Relaxed crystal structures

Ge2SeS3 (C2), relaxed in r2SCAN:
{"group": "I2", "cell": {"a": 5.818, "b": 5.704, "c": 9.142, "beta": 91.45}, "sites": [["Ge", "4c", 0.7465, 0, 0.1261], ["Se", "2a", 0, 0.7541, 0], ["S", "2b", 0.5, 0.2271, 0], ["S", "4c", 0.9723, 0.2509, 0.2499]]}

GeS2 (Fdd2), relaxed in r2SCAN:
{"group": "Fdd2", "cell": {"a": 11.647, "b": 22.696, "c": 7.303}, "sites": [["Ge", "8a", 0, 0, 0], ["Ge", "16b", 0.1297, 0.137, -0.006], ["S", "16b", 0.049, 0.0733, 0.188], ["S", "16b", 0.1588, -0.0228, -0.1553], ["S", "16b", 0.0669, 0.1285, -0.2932]]}

Ge2SeS3 (Pc), relaxed in r2SCAN:
{"group": "Pc", "cell": {"a": 6.175, "b": 8.157, "c": 6.071, "beta": 96.59}, "sites": [["Ge", "2a", 0.995, 0.8753, 0], ["Ge", "2a", 0.5099, 0.3784, 0.4982], ["Se", "2a", 0.3714, 0.8701, 0.1228], ["S", "2a", 0.8811, 0.8896, 0.6378], ["S", "2a", 0.8672, 0.6366, 0.1095], ["S", "2a", 0.3987, 0.3867, 0.1358]]}

Ge2SeS3 (Pc), relaxed in r2SCAN:
{"group": "Pn", "cell": {"a": 5.999, "b": 6.221, "c": 8.041, "beta": 90.14}, "sites": [["Ge", "2a", 0.375, 0.812, 0.125], ["Ge", "2a", 0.8755, 0.6728, 0.8797], ["Se", "2a", 0.0043, 0.8291, 0.6315], ["S", "2a", 0.0019, 0.7879, 0.1241], ["S", "2a", 0.5018, 0.6907, 0.8828], ["S", "2a", 0.496, 0.6679, 0.3619]]}

GeS2 (Pna21), relaxed in r2SCAN:
{"group": "Pna2_1", "cell": {"a": 6.063, "b": 7.954, "c": 5.965}, "sites": [["Ge", "4a", 0.0714, 0.1242, 0], ["S", "4a", 0.0503, 0.1216, 0.3749], ["S", "4a", 0.0801, 0.6383, 0.3788]]}

GeH2S3 (Cc), relaxed in r2SCAN:
{"group": "Cc", "cell": {"a": 6.661, "b": 12.154, "c": 6.191, "beta": 102.21}, "sites": [["H", "4a", 0.371, 0.3422, 0.96], ["H", "4a", 0.8917, 0.2135, 0.9518], ["Ge", "4a", 0.0143, 0.4244, 0.0122], ["S", "4a", 0.8946, 0.5746, 0.1467], ["S", "4a", 0.8519, 0.2799, 0.1134], ["S", "4a", 0.3546, 0.4209, 0.1098]]}

Ge2SeS3 (P2221), relaxed in r2SCAN:
{"group": "P222_1", "cell": {"a": 5.815, "b": 5.703, "c": 9.146}, "sites": [["Ge", "4e", 0.7409, 0.7481, 0.8761], ["Se", "2c", 0, 0.4973, 0.25], ["S", "2d", 0.5, 0.0244, 0.25], ["S", "2a", 0.961, 0, 0], ["S", "2b", 0.5165, 0.5, 0]]}
